Relaxed point defects in SbITe6Mg8 (Pmn21)

Each is one defect in a periodic cell, named by the atoms that it adds and removes. Nearby atoms may have rearranged, and its site needn't be the most stable one. Unless it was free, the lattice is the bulk crystal's, which may come from another functional.

One I vacancy (I3Mg32Sb4Te24, charge -1), relaxed in r2SCAN+rVV10:
63
Lattice="-9.1164 0 7.4589 -9.1164 0 -7.4589 0 -15.9562 0" pbc="T T T"
Te -9.115 -6.681 -7.456
Sb -9.115 -14.769 -7.307
Mg -11.379 -10.638 -4.665
Mg -6.854 -10.637 -4.665
Mg -9.115 -6.64 -4.634
Mg -9.114 -14.862 -4.532
Mg -11.066 -2.428 -4.442
Mg -7.18 -2.423 -4.439
Te -11.372 -13.269 -3.74
Te -6.858 -13.269 -3.738
Te -9.117 -9.291 -3.715
Te -11.341 -5.235 -3.744
Te -6.892 -5.232 -3.742
Sb -13.534 -1.323 -3.727
Sb -4.7 -1.326 -3.748
Mg -9.108 -1.339 -1.537
Mg -11.159 -13.271 -0.96
Mg -7.071 -13.27 -0.957
Mg -13.694 -1.561 -1.007
Mg -4.534 -1.567 -1.027
Mg -16.183 -13.314 -0.893
Mg -2.049 -13.315 -0.89
Mg -13.669 -9.279 -0.942
Mg -9.117 -9.308 -0.903
Mg -4.564 -9.28 -0.944
Mg -15.965 -5.288 -0.89
Mg -11.386 -5.305 -0.949
Mg -6.845 -5.307 -0.948
Mg -2.267 -5.291 -0.89
Sb -9.115 -14.861 -0.132
Te -11.284 -2.66 -0.092
Te -6.936 -2.663 -0.088
I -13.663 -14.59 0.02
I -4.566 -14.598 0.019
Te -15.929 -10.646 -0.016
Te -11.415 -10.641 0.008
Te -6.818 -10.639 0.009
Te -2.303 -10.646 -0.016
Te -9.116 -6.667 0.003
Te -13.669 -6.642 0.001
Te -4.562 -6.645 0.002
Te -15.998 -2.696 0.128
Te -2.233 -2.697 0.122
Mg -9.116 -14.536 2.583
Mg -11.687 -2.692 2.674
Mg -6.537 -2.69 2.679
Mg -11.407 -10.613 2.819
Mg -6.827 -10.614 2.819
Mg -13.713 -6.564 2.818
Mg -9.116 -6.621 2.802
Mg -4.52 -6.568 2.818
Mg -13.671 -14.669 3.033
Mg -4.558 -14.671 3.032
Te -11.356 -13.266 3.744
Te -6.873 -13.267 3.741
Te -9.117 -9.273 3.73
Te -4.537 -9.252 3.71
Te -13.696 -9.25 3.708
Te -11.387 -5.285 3.741
Te -6.844 -5.285 3.742
I -9.115 -1.39 3.69
Mg -9.116 -9.318 6.542
Mg -9.114 -1.344 6.639

One I vacancy (I3Mg32Sb4Te24, charge -2, atomic moments summing to 0.2 μB), relaxed in r2SCAN+rVV10:
63
Lattice="-9.1164 0 7.4589 -9.1164 0 -7.4589 0 -15.9562 0" pbc="T T T"
Sb -9.116 -14.786 -7.133
Mg -11.395 -10.62 -4.652
Mg -6.834 -10.614 -4.652
Mg -9.116 -6.645 -4.627
Mg -10.791 -2.51 -4.532
Mg -7.455 -2.497 -4.531
Mg -9.105 -14.972 -4.273
Te -11.371 -5.296 -3.76
Te -6.865 -5.287 -3.761
Sb -13.362 -1.392 -3.82
Sb -4.871 -1.394 -3.838
Te -11.394 -13.222 -3.716
Te -6.826 -13.214 -3.715
Te -9.116 -9.297 -3.707
Mg -9.107 -1.11 -1.704
Mg -13.647 -1.596 -1.103
Mg -4.587 -1.603 -1.119
Mg -11.382 -5.264 -0.969
Mg -6.851 -5.267 -0.969
Mg -11.161 -13.242 -0.946
Mg -7.069 -13.243 -0.944
Mg -13.666 -9.266 -0.928
Mg -9.117 -9.299 -0.894
Mg -4.565 -9.269 -0.928
Mg -15.968 -5.28 -0.936
Mg -2.265 -5.285 -0.938
Mg -16.204 -13.351 -0.797
Mg -2.029 -13.352 -0.796
Te -11.228 -2.612 -0.127
Te -6.996 -2.617 -0.12
Sb -9.116 -14.782 -0.036
I -13.648 -14.601 0.028
I -4.581 -14.607 0.029
Te -15.929 -10.641 -0.005
Te -11.414 -10.616 0.044
Te -6.819 -10.616 0.044
Te -2.301 -10.642 -0.004
Te -9.117 -6.651 -0.016
Te -13.669 -6.618 -0.015
Te -4.564 -6.623 -0.016
Te -15.97 -2.693 0.025
Te -2.268 -2.698 0.018
Mg -11.761 -2.658 2.626
Mg -6.462 -2.657 2.63
Mg -9.116 -14.518 2.665
Mg -13.69 -6.582 2.806
Mg -9.115 -6.624 2.779
Mg -4.545 -6.589 2.806
Mg -11.401 -10.667 2.859
Mg -6.831 -10.669 2.859
Mg -13.705 -14.714 3.069
Mg -4.523 -14.714 3.07
Te -13.667 -9.255 3.724
Te -9.116 -9.284 3.738
Te -4.563 -9.26 3.724
Te -11.376 -5.262 3.695
Te -6.853 -5.263 3.696
I -9.115 -1.37 3.694
Te -11.38 -13.307 3.828
Te -6.85 -13.309 3.827
Mg -9.115 -9.309 6.552
Mg -9.12 -1.311 6.652
Te -9.116 -6.667 7.453

One Te vacancy (I4Mg32Sb4Te23, charge -2), relaxed in r2SCAN+rVV10:
63
Lattice="-9.1164 0 7.4589 -9.1164 0 -7.4589 0 -15.9562 0" pbc="T T T"
Sb -8.951 -14.613 -7.056
Mg -11.622 -2.78 -4.694
Mg -6.403 -11.411 -4.565
Mg -11.337 -10.574 -4.618
Mg -9.035 -6.837 -4.642
Mg -6.651 -2.599 -4.61
Mg -8.889 -13.883 -4.32
Te -8.889 -9.506 -3.788
Te -11.339 -5.428 -3.756
Te -6.837 -5.3 -3.755
Sb -4.706 -0.864 -3.773
Te -11.607 -13.193 -3.748
I -9.206 -1.483 -3.714
Mg -7.552 -13.111 -1.823
Mg -4.621 -1.379 -1.08
Mg -11.153 -13.331 -1.006
Mg -9.077 -9.406 -0.993
Mg -4.56 -9.348 -0.986
Mg -6.849 -5.368 -0.953
Mg -13.698 -1.471 -1.024
Mg -16.082 -13.274 -0.908
Mg -13.66 -9.382 -0.917
Mg -15.968 -5.37 -0.92
Mg -11.409 -5.372 -0.943
Mg -2.281 -5.349 -0.949
Mg -1.939 -13.288 -0.76
Mg -9.185 -1.314 -0.797
I -13.602 -14.646 -0.064
Te -6.799 -10.792 -0.133
Sb -8.99 -14.693 -0.019
I -4.531 -14.56 -0.046
Te -11.37 -10.687 0.023
Te -2.268 -10.597 0.024
Te -13.679 -6.704 -0.008
Te -9.125 -6.733 -0.044
Te -4.565 -6.69 -0.011
Te -0.013 -6.707 -0.008
Te -11.43 -2.752 0.046
Te -15.977 -2.747 0.035
Te -6.884 -2.737 -0.024
Te -2.316 -2.698 -0.04
Te -15.906 -10.663 0.068
Mg -9.129 -14.438 2.677
Mg -6.814 -10.682 2.691
Mg -4.637 -14.681 2.846
Mg -9.155 -6.653 2.767
Mg -4.573 -6.668 2.806
Mg -13.649 -6.638 2.818
Mg -6.701 -2.703 2.768
Mg -11.761 -2.482 2.843
Mg -11.375 -10.664 2.862
Mg -13.98 -13.966 3.077
Te -13.646 -9.272 3.696
Te -9.058 -9.286 3.7
Te -4.572 -9.295 3.717
Te -6.876 -5.336 3.722
Te -11.386 -5.195 3.7
Sb -4.588 -1.308 3.716
Te -6.849 -13.258 3.756
I -9.153 -1.317 3.829
Te -11.288 -13.246 3.899
Mg -9.053 -9.37 6.527
Mg -9.111 -1.201 6.909

One Te vacancy (I4Mg32Sb4Te23, charge +1, atomic moments summing to 0.2 μB), loosely relaxed in r2SCAN+rVV10:
63
Lattice="-9.1164 0 7.4589 -9.1164 0 -7.4589 0 -15.9562 0" pbc="T T T"
Te -9.128 -6.698 -7.445
Sb -9.04 -14.688 -7.168
Mg -6.887 -10.241 -4.754
Mg -11.439 -10.561 -4.706
Mg -9.149 -6.616 -4.656
Mg -11.628 -2.729 -4.707
Mg -6.671 -2.707 -4.712
Mg -8.953 -14.377 -4.414
Te -11.384 -13.166 -3.732
Te -9.19 -9.255 -3.686
Te -11.415 -5.323 -3.712
Te -6.852 -5.329 -3.746
I -9.151 -1.405 -3.702
Sb -4.675 -1.18 -3.667
Mg -7.231 -13.316 -1.178
Mg -13.652 -1.592 -1.071
Mg -16.244 -13.252 -0.959
Mg -11.237 -13.199 -0.97
Mg -13.698 -9.284 -0.972
Mg -4.54 -1.466 -0.955
Mg -9.14 -9.318 -0.872
Mg -4.602 -9.306 -0.91
Mg -15.983 -5.364 -0.935
Mg -11.426 -5.373 -0.912
Mg -2.291 -5.392 -0.914
Mg -6.853 -5.347 -0.949
Mg -2.024 -13.306 -0.782
Mg -9.159 -1.394 -0.759
I -13.68 -14.584 -0.078
I -4.608 -14.556 -0.062
Te -6.856 -10.737 -0.103
Sb -9.232 -14.744 0.004
Te -15.955 -10.643 -0.009
Te -11.451 -10.612 0.015
Te -2.315 -10.636 -0.028
Te -13.711 -6.682 0.012
Te -9.127 -6.674 -0.011
Te -4.59 -6.677 0.005
Te -15.969 -2.736 -0.022
Te -6.851 -2.726 -0.001
Te -2.242 -2.739 -0.023
Te -11.415 -2.768 0.091
Mg -12.89 -14.962 2.594
Mg -8.938 -14.399 2.705
Mg -6.831 -10.591 2.715
Mg -11.347 -10.613 2.796
Mg -13.68 -6.662 2.808
Mg -9.117 -6.645 2.773
Mg -4.594 -6.607 2.803
Mg -6.673 -2.691 2.782
Mg -4.474 -14.638 2.909
Mg -11.709 -2.745 2.895
Te -13.646 -9.321 3.745
Te -9.086 -9.28 3.709
Te -4.588 -9.251 3.693
Te -6.885 -5.304 3.731
Sb -4.57 -1.251 3.703
Te -11.254 -13.208 3.833
Te -6.703 -13.181 3.752
Te -11.398 -5.37 3.751
I -9.169 -1.299 3.753
Mg -9.138 -9.313 6.515
Mg -9.101 -1.268 6.757

One Te vacancy (I4Mg32Sb4Te23, charge -3, atomic moments summing to 0.2 μB), relaxed in r2SCAN+rVV10:
63
Lattice="-9.1164 0 7.4589 -9.1164 0 -7.4589 0 -15.9562 0" pbc="T T T"
Sb -8.926 -14.627 -7.061
Mg -9.071 -6.786 -4.65
Mg -11.616 -2.735 -4.684
Mg -6.579 -11.413 -4.615
Mg -11.328 -10.575 -4.639
Mg -6.64 -2.609 -4.599
Mg -8.773 -13.689 -4.359
Mg -5.062 -13.909 -4.048
Te -8.932 -9.429 -3.796
Te -11.372 -5.392 -3.765
Te -6.837 -5.308 -3.762
Sb -4.697 -0.878 -3.778
Te -11.573 -13.181 -3.748
I -9.196 -1.513 -3.693
Mg -7.283 -13.36 -1.84
Mg -4.62 -1.382 -1.087
Mg -11.097 -13.329 -1.015
Mg -13.652 -9.364 -0.974
Mg -9.066 -9.439 -1.004
Mg -4.579 -9.385 -1.007
Mg -11.405 -5.36 -0.951
Mg -6.852 -5.371 -0.958
Mg -2.285 -5.34 -0.956
Mg -13.695 -1.423 -0.984
Mg -16.052 -13.25 -0.865
Mg -15.959 -5.363 -0.928
Mg -1.892 -13.293 -0.775
Mg -9.175 -1.289 -0.778
Te -6.8 -10.836 -0.151
I -13.568 -14.618 -0.053
Te -9.127 -6.746 -0.059
Sb -8.963 -14.682 0.025
Te -11.38 -10.683 0.004
Te -15.911 -10.593 -0.011
Te -2.259 -10.596 0.002
Te -13.671 -6.699 -0.016
Te -4.567 -6.706 -0.038
Te -15.972 -2.747 0.041
Te -11.423 -2.746 0.044
Te -6.88 -2.744 -0.013
Te -2.315 -2.697 -0.034
I -4.449 -14.615 0.056
Mg -9.146 -14.427 2.713
Mg -6.825 -10.693 2.657
Mg -11.442 -10.695 2.844
Mg -13.656 -6.673 2.819
Mg -9.163 -6.674 2.75
Mg -4.578 -6.662 2.776
Mg -6.707 -2.701 2.78
Mg -11.778 -2.513 2.841
Mg -4.623 -14.672 2.917
Te -9.101 -9.314 3.648
Te -13.705 -9.3 3.675
Te -4.575 -9.292 3.666
Te -6.885 -5.348 3.71
Te -11.391 -5.225 3.692
Te -6.854 -13.246 3.783
I -9.153 -1.349 3.833
Sb -4.602 -1.311 3.751
Te -11.336 -13.261 3.905
Mg -9.065 -9.35 6.47
Mg -9.105 -1.197 6.886
Te -9.131 -6.693 7.434

One Sb vacancy (I4Mg32Sb3Te24, charge +3), relaxed in r2SCAN+rVV10:
63
Lattice="-9.1164 0 7.4589 -9.1164 0 -7.4589 0 -15.9562 0" pbc="T T T"
Mg -9.117 -6.669 -4.677
Mg -11.393 -10.55 -4.57
Mg -6.842 -10.546 -4.571
Mg -11.62 -2.785 -4.617
Mg -6.612 -2.787 -4.615
Te -11.416 -13.222 -3.766
Te -6.81 -13.216 -3.765
I -9.115 -1.429 -3.771
Te -13.704 -9.301 -3.676
Te -9.118 -9.272 -3.697
Te -4.529 -9.301 -3.677
Te -11.381 -5.381 -3.718
Te -6.853 -5.382 -3.716
Mg -9.112 -14.586 -3.084
Mg -15.425 -12.749 -1.291
Mg -2.806 -12.747 -1.291
Mg -13.648 -1.63 -1.152
Mg -4.582 -1.629 -1.155
Mg -11.296 -13.167 -0.953
Mg -6.934 -13.163 -0.953
Mg -9.122 -9.291 -0.913
Mg -13.695 -9.176 -0.892
Mg -4.545 -9.172 -0.893
Mg -11.356 -5.406 -0.94
Mg -6.881 -5.406 -0.939
Mg -15.895 -5.368 -0.85
Mg -2.339 -5.36 -0.847
Mg -9.114 -1.448 -0.801
Sb -9.114 -14.702 -0.204
I -13.732 -14.609 -0.06
I -4.5 -14.606 -0.059
Te -11.45 -10.59 -0.031
Te -6.79 -10.585 -0.033
Te -0.002 -6.619 0.002
Te -11.386 -2.765 -0.046
Te -6.842 -2.765 -0.046
Te -15.926 -2.682 0.041
Te -2.3 -2.673 0.039
Te -15.979 -10.521 0.069
Te -2.262 -10.516 0.07
Te -9.118 -6.696 0.05
Te -13.629 -6.615 0.098
Te -4.605 -6.61 0.098
Mg -9.113 -14.495 2.552
Mg -11.395 -10.533 2.737
Mg -6.839 -10.531 2.735
Mg -11.661 -2.818 2.702
Mg -6.57 -2.82 2.702
Mg -9.119 -6.661 2.828
Mg -4.52 -14.652 2.926
Mg -13.708 -14.649 2.928
Mg -13.639 -6.648 2.89
Mg -4.596 -6.648 2.89
Te -11.376 -13.245 3.576
Te -6.85 -13.243 3.575
I -9.116 -1.364 3.562
Sb -13.649 -1.262 3.644
Sb -4.584 -1.263 3.646
Te -9.117 -9.307 3.716
Te -11.353 -5.328 3.819
Te -6.883 -5.329 3.817
Mg -9.112 -2.292 6.204
Mg -9.12 -9.213 6.477

One Sb vacancy (I4Mg32Sb3Te24, charge -3), relaxed in r2SCAN+rVV10:
63
Lattice="-9.1164 0 7.4589 -9.1164 0 -7.4589 0 -15.9562 0" pbc="T T T"
Mg -9.499 -14.44 -5.513
Mg -6.886 -10.731 -4.761
Mg -11.457 -10.601 -4.7
Mg -9.119 -6.685 -4.696
Mg -6.608 -2.72 -4.669
Mg -11.52 -2.634 -4.738
Te -7.027 -13.369 -3.927
Te -9.13 -9.313 -3.761
Te -11.38 -5.319 -3.769
Te -11.457 -13.174 -3.693
Te -6.833 -5.384 -3.737
Sb -4.549 -1.272 -3.657
Sb -13.62 -1.247 -3.696
I -9.069 -1.61 -3.553
Mg -16.79 -13.753 -1.097
Mg -7.074 -13.339 -1.12
Mg -9.148 -9.356 -0.952
Mg -4.602 -9.21 -0.988
Mg -11.4 -5.367 -0.958
Mg -13.697 -1.462 -0.968
Mg -11.26 -13.315 -0.934
Mg -13.759 -9.429 -0.912
Mg -15.92 -5.342 -0.893
Mg -6.842 -5.301 -0.932
Mg -2.219 -5.159 -0.887
Mg -4.44 -1.467 -0.933
Mg -9.105 -1.347 -0.708
Mg -1.411 -13.222 -0.605
I -4.567 -14.57 -0.06
Te -15.997 -10.839 -0.09
Te -6.83 -10.659 -0.108
Mg -17.808 -0.397 -0.082
Sb -9.134 -14.699 0.025
I -13.647 -14.634 0.045
Te -11.42 -10.662 0.037
Te -2.378 -10.499 -0.02
Te -13.654 -6.749 -0.017
Te -9.107 -6.696 -0.015
Te -4.531 -6.565 -0.018
Te -11.391 -2.772 0.035
Te -15.962 -2.745 0.029
Te -2.011 -2.513 -0.028
Te -6.79 -2.712 0.064
Mg -9.134 -14.436 2.741
Mg -6.836 -10.624 2.707
Mg -13.654 -6.688 2.792
Mg -9.127 -6.672 2.806
Mg -4.577 -6.613 2.794
Mg -11.544 -2.656 2.826
Mg -4.54 -14.617 2.872
Mg -11.401 -10.727 2.86
Mg -6.663 -2.63 2.861
Mg -13.698 -14.615 2.995
Te -6.791 -13.204 3.633
Te -13.72 -9.34 3.665
Te -9.122 -9.31 3.712
Te -4.603 -9.239 3.72
Te -11.384 -5.331 3.746
Te -6.87 -5.311 3.74
I -9.112 -1.349 3.718
Te -11.411 -13.285 3.919
Mg -9.106 -9.377 6.555
Te -9.108 -6.685 7.424

One Sb vacancy (I4Mg32Sb3Te24, charge -2, atomic moments summing to 0.2 μB), relaxed in r2SCAN+rVV10:
63
Lattice="-9.1164 0 7.4589 -9.1164 0 -7.4589 0 -15.9562 0" pbc="T T T"
Te -9.114 -6.658 -7.457
Mg -9.137 -0.806 -7.3
Mg -9.086 -14.357 -5.817
Mg -11.399 -10.633 -4.74
Mg -6.842 -10.628 -4.732
Mg -9.116 -6.683 -4.656
Mg -11.604 -2.729 -4.656
Mg -6.62 -2.721 -4.658
Te -11.271 -13.313 -4.015
Te -6.948 -13.3 -3.984
Te -9.124 -9.318 -3.732
Te -11.406 -5.379 -3.715
Te -6.828 -5.373 -3.715
Sb -13.649 -1.245 -3.661
Sb -4.572 -1.237 -3.669
I -9.113 -1.641 -3.597
Mg -11.174 -13.337 -1.192
Mg -7.051 -13.331 -1.17
Mg -13.626 -9.282 -0.97
Mg -4.607 -9.296 -0.961
Mg -9.119 -9.374 -0.921
Mg -15.954 -5.297 -0.895
Mg -11.38 -5.326 -0.909
Mg -6.846 -5.324 -0.91
Mg -2.28 -5.314 -0.897
Mg -13.68 -1.444 -0.936
Mg -4.541 -1.44 -0.943
Mg -1.535 -13.274 -0.763
Mg -16.708 -13.219 -0.733
Mg -9.108 -1.355 -0.747
Sb -9.117 -14.694 -0.053
Te -11.41 -10.727 -0.058
Te -2.331 -10.558 -0.062
Te -15.904 -10.523 -0.053
I -13.632 -14.562 -0.048
I -4.605 -14.565 -0.034
Te -6.831 -10.724 -0.04
Te -9.112 -6.712 -0.004
Te -4.575 -6.661 0.003
Te -13.659 -6.649 0.002
Te -16.012 -2.675 0.025
Te -2.227 -2.695 0.025
Te -11.384 -2.73 0.089
Te -6.832 -2.728 0.09
Mg -9.122 -14.452 2.659
Mg -11.394 -10.713 2.778
Mg -6.856 -10.723 2.796
Mg -13.646 -6.666 2.812
Mg -9.116 -6.676 2.804
Mg -4.59 -6.669 2.812
Mg -13.661 -14.609 2.913
Mg -4.577 -14.615 2.929
Mg -11.537 -2.633 2.893
Mg -6.684 -2.634 2.894
Te -13.664 -9.318 3.689
Te -9.124 -9.323 3.69
Te -4.577 -9.324 3.682
Te -11.366 -5.322 3.75
Te -11.375 -13.278 3.842
Te -6.866 -5.322 3.75
I -9.111 -1.28 3.832
Te -6.872 -13.291 3.872
Mg -9.127 -9.304 6.52

One Sb vacancy (I4Mg32Sb3Te24, charge -4, atomic moments summing to 0.2 μB), relaxed in r2SCAN+rVV10:
63
Lattice="-9.1164 0 7.4589 -9.1164 0 -7.4589 0 -15.9562 0" pbc="T T T"
Mg -9.272 -14.287 -5.589
Mg -6.868 -10.71 -4.754
Mg -11.44 -10.656 -4.732
Mg -9.119 -6.683 -4.71
Mg -6.638 -2.67 -4.721
Mg -11.523 -2.617 -4.74
Te -6.955 -13.308 -3.806
Te -9.134 -9.31 -3.771
Te -11.38 -5.313 -3.782
Te -6.841 -5.349 -3.766
Te -11.377 -13.214 -3.688
Sb -4.552 -1.269 -3.682
Sb -13.635 -1.247 -3.699
I -9.08 -1.576 -3.552
Mg -7.053 -13.33 -1.019
Mg -9.145 -9.337 -0.963
Mg -4.553 -9.28 -0.954
Mg -11.396 -5.332 -0.971
Mg -6.834 -5.306 -0.958
Mg -13.768 -1.455 -0.971
Mg -4.433 -1.465 -0.955
Mg -16.771 -13.743 -0.918
Mg -11.223 -13.316 -0.925
Mg -13.75 -9.378 -0.93
Mg -15.932 -5.31 -0.868
Mg -2.247 -5.221 -0.871
Mg -1.422 -13.554 -0.699
Mg -9.108 -1.311 -0.696
Te -15.961 -10.781 -0.077
Te -2.356 -10.653 -0.051
Te -6.846 -10.636 -0.071
I -13.639 -14.622 0.028
I -4.589 -14.602 -0.028
Te -11.421 -10.638 0.003
Te -13.641 -6.707 -0.02
Te -9.11 -6.674 -0.024
Te -4.556 -6.617 -0.022
Te -16.06 -2.694 -0.009
Te -11.42 -2.738 0.012
Te -6.791 -2.716 0.034
Te -2.061 -2.587 -0.028
Sb -9.121 -14.684 0.128
Mg -6.834 -10.641 2.741
Mg -11.424 -10.695 2.818
Mg -13.656 -6.668 2.789
Mg -9.122 -6.675 2.804
Mg -4.575 -6.627 2.789
Mg -11.546 -2.665 2.806
Mg -6.653 -2.654 2.83
Mg -4.511 -14.597 2.908
Mg -9.109 -14.437 2.878
Mg -13.704 -14.606 2.966
Te -6.752 -13.195 3.723
Te -13.719 -9.306 3.683
Te -9.13 -9.312 3.713
Te -4.576 -9.254 3.702
Te -11.382 -5.333 3.745
Te -6.861 -5.324 3.747
I -9.105 -1.418 3.672
Te -11.451 -13.244 3.847
Mg -9.13 -9.431 6.562
Mg -8.959 -0.292 7.261
Te -9.113 -6.722 7.412

One Mg vacancy (I4Mg31Sb4Te24, charge -2), relaxed in r2SCAN+rVV10:
63
Lattice="-9.1164 0 7.4589 -9.1164 0 -7.4589 0 -15.9562 0" pbc="T T T"
Sb -9.113 -14.659 -7.025
Mg -9.116 -6.68 -4.672
Mg -11.538 -2.639 -4.662
Mg -6.695 -2.637 -4.661
Mg -11.4 -10.719 -4.644
Mg -6.837 -10.725 -4.645
Te -11.283 -13.291 -3.795
Te -6.958 -13.295 -3.791
Te -9.117 -9.301 -3.753
Te -11.385 -5.322 -3.761
Te -6.848 -5.32 -3.76
I -9.116 -1.417 -3.72
Sb -13.674 -1.234 -3.717
Sb -4.556 -1.234 -3.718
Mg -11.202 -13.274 -1.078
Mg -7.037 -13.277 -1.073
Mg -9.117 -9.357 -0.954
Mg -13.686 -9.328 -0.953
Mg -4.547 -9.327 -0.955
Mg -11.395 -5.347 -0.957
Mg -6.838 -5.346 -0.957
Mg -13.697 -1.475 -1.004
Mg -4.533 -1.479 -1.005
Mg -16.313 -13.356 -0.915
Mg -1.916 -13.353 -0.906
Mg -15.963 -5.325 -0.927
Mg -2.268 -5.327 -0.926
Mg -9.116 -1.281 -0.85
Sb -9.123 -14.673 0.016
I -13.669 -14.596 0.004
I -4.56 -14.596 0.002
Te -15.926 -10.662 -0.014
Te -2.305 -10.657 -0.013
Te -11.416 -10.644 -0.006
Te -6.817 -10.645 -0.007
Te -13.677 -6.671 -0.019
Te -9.116 -6.697 -0.028
Te -4.556 -6.671 -0.019
Te -16.008 -2.709 -0.006
Te -11.376 -2.73 -0.007
Te -6.855 -2.729 -0.007
Te -2.222 -2.71 -0.006
Mg -9.122 -14.414 2.702
Mg -11.403 -10.625 2.798
Mg -6.831 -10.625 2.796
Mg -9.117 -6.677 2.779
Mg -13.674 -6.647 2.795
Mg -4.56 -6.645 2.795
Mg -11.606 -2.684 2.775
Mg -6.626 -2.682 2.776
Mg -13.769 -14.555 3.023
Mg -4.468 -14.557 3.016
Te -13.688 -9.28 3.702
Te -9.117 -9.296 3.741
Te -4.549 -9.278 3.703
Te -11.373 -5.328 3.718
Te -6.861 -5.325 3.718
I -9.116 -1.368 3.704
Te -11.413 -13.23 3.766
Te -6.824 -13.232 3.757
Mg -9.115 -9.367 6.566
Mg -9.115 -1.092 6.71
Te -9.114 -6.697 7.438

One Mg vacancy (I4Mg31Sb4Te24, charge -1, atomic moments summing to 0.4 μB), relaxed in r2SCAN+rVV10:
63
Lattice="-9.1164 0 7.4589 -9.1164 0 -7.4589 0 -15.9562 0" pbc="T T T"
Sb -9.116 -14.627 -7.455
Mg -9.117 -6.689 -4.66
Mg -11.399 -10.689 -4.62
Mg -6.836 -10.69 -4.618
Mg -11.565 -2.683 -4.602
Mg -6.668 -2.683 -4.601
Te -11.239 -13.331 -3.953
Te -6.997 -13.331 -3.95
I -9.117 -1.411 -3.765
Te -9.118 -9.306 -3.721
Te -11.389 -5.351 -3.735
Te -6.844 -5.351 -3.735
Sb -13.686 -1.228 -3.712
Sb -4.547 -1.228 -3.712
Mg -11.129 -13.284 -1.205
Mg -7.102 -13.285 -1.202
Mg -13.64 -9.295 -0.958
Mg -4.593 -9.294 -0.959
Mg -13.66 -1.489 -1.007
Mg -4.573 -1.49 -1.008
Mg -9.117 -9.365 -0.924
Mg -15.953 -5.351 -0.928
Mg -2.28 -5.351 -0.928
Mg -11.38 -5.346 -0.936
Mg -6.853 -5.346 -0.936
Mg -9.116 -1.281 -0.872
Mg -16.05 -13.189 -0.816
Mg -2.181 -13.188 -0.819
Sb -9.117 -14.676 0.007
I -13.606 -14.575 -0.001
I -4.625 -14.575 -0.001
Te -11.416 -10.704 -0.04
Te -6.817 -10.703 -0.039
Te -15.922 -10.547 0.019
Te -2.312 -10.547 0.018
Te -13.659 -6.662 -0.004
Te -9.116 -6.711 -0.015
Te -4.573 -6.661 -0.004
Te -15.94 -2.738 0.048
Te -11.353 -2.722 0.01
Te -6.88 -2.723 0.012
Te -2.292 -2.738 0.047
Mg -9.118 -14.428 2.708
Mg -11.402 -10.654 2.775
Mg -6.833 -10.655 2.775
Mg -13.665 -6.655 2.805
Mg -9.116 -6.674 2.78
Mg -4.569 -6.655 2.805
Mg -11.587 -2.682 2.8
Mg -6.646 -2.682 2.801
Mg -13.731 -14.553 3.046
Mg -4.506 -14.553 3.045
Te -13.666 -9.296 3.703
Te -9.117 -9.312 3.694
Te -4.569 -9.296 3.704
Te -11.369 -5.325 3.728
Te -6.864 -5.325 3.729
Te -11.391 -13.238 3.826
Te -6.845 -13.238 3.829
I -9.116 -1.334 3.806
Mg -9.116 -9.318 6.506
Mg -9.116 -1.334 6.846
Te -9.116 -6.679 7.449

One interstitial I atom (I5Mg32Sb4Te24, charge +1), loosely relaxed in r2SCAN+rVV10:
65
Lattice="-9.1164 0 7.4589 -9.1164 0 -7.4589 0 -15.9562 0" pbc="T T T"
Mg -9.171 -14.425 -5.033
Mg -11.679 -2.833 -4.92
Mg -6.523 -2.843 -4.914
I -9.099 -1.517 -4.77
Mg -6.842 -10.628 -4.727
Mg -11.396 -10.545 -4.734
Mg -9.104 -6.65 -4.697
Te -6.926 -13.264 -3.811
Te -11.379 -13.163 -3.823
Te -9.1 -9.289 -3.815
Te -6.827 -5.351 -3.763
Te -11.388 -5.35 -3.769
Sb -13.522 -1.225 -3.756
Sb -4.689 -1.223 -3.768
I -9.468 -15.89 -1.817
Mg -16.001 -13.173 -1.151
Mg -2.205 -13.137 -1.054
Mg -13.5 -1.517 -1.072
Mg -4.684 -1.506 -1.09
Mg -11.094 -13.226 -0.968
Mg -6.971 -13.213 -0.983
Mg -13.663 -9.288 -1.012
Mg -9.101 -9.306 -1.031
Mg -4.542 -9.259 -1.041
Mg -15.929 -5.466 -1.017
Mg -2.28 -5.488 -0.996
Mg -11.367 -5.352 -0.965
Mg -6.851 -5.329 -0.962
Te -15.821 -2.806 -0.234
Te -2.385 -2.818 -0.243
I -13.597 -14.569 -0.112
I -4.533 -14.601 -0.077
Te -15.908 -10.644 -0.072
Te -11.391 -10.605 -0.101
Te -6.793 -10.589 -0.116
Te -2.292 -10.577 -0.063
Te -9.104 -6.695 -0.085
Te -13.638 -6.692 -0.044
Te -4.588 -6.677 -0.033
Te -6.832 -2.749 0.131
Te -11.405 -2.809 0.202
Sb -8.992 -14.377 0.571
Mg -9.119 -1.322 0.601
Mg -11.36 -10.588 2.688
Mg -6.865 -10.575 2.669
Mg -13.703 -6.725 2.747
Mg -9.11 -6.705 2.694
Mg -4.534 -6.708 2.76
Mg -13.743 -14.626 2.867
Mg -4.516 -14.621 2.893
Mg -11.795 -2.864 2.948
Mg -6.43 -2.82 2.887
Te -6.885 -13.27 3.494
Te -11.477 -13.224 3.629
Te -13.666 -9.355 3.638
Te -9.111 -9.316 3.683
Te -4.585 -9.335 3.664
Te -11.395 -5.491 3.696
Te -6.839 -5.441 3.67
I -9.115 -1.599 3.695
Mg -9.195 -14.707 4.205
Mg -9.086 -9.323 6.482
Sb -9.093 -14.642 7.081
Mg -9.105 -1.449 7.143
Te -9.094 -6.704 7.431
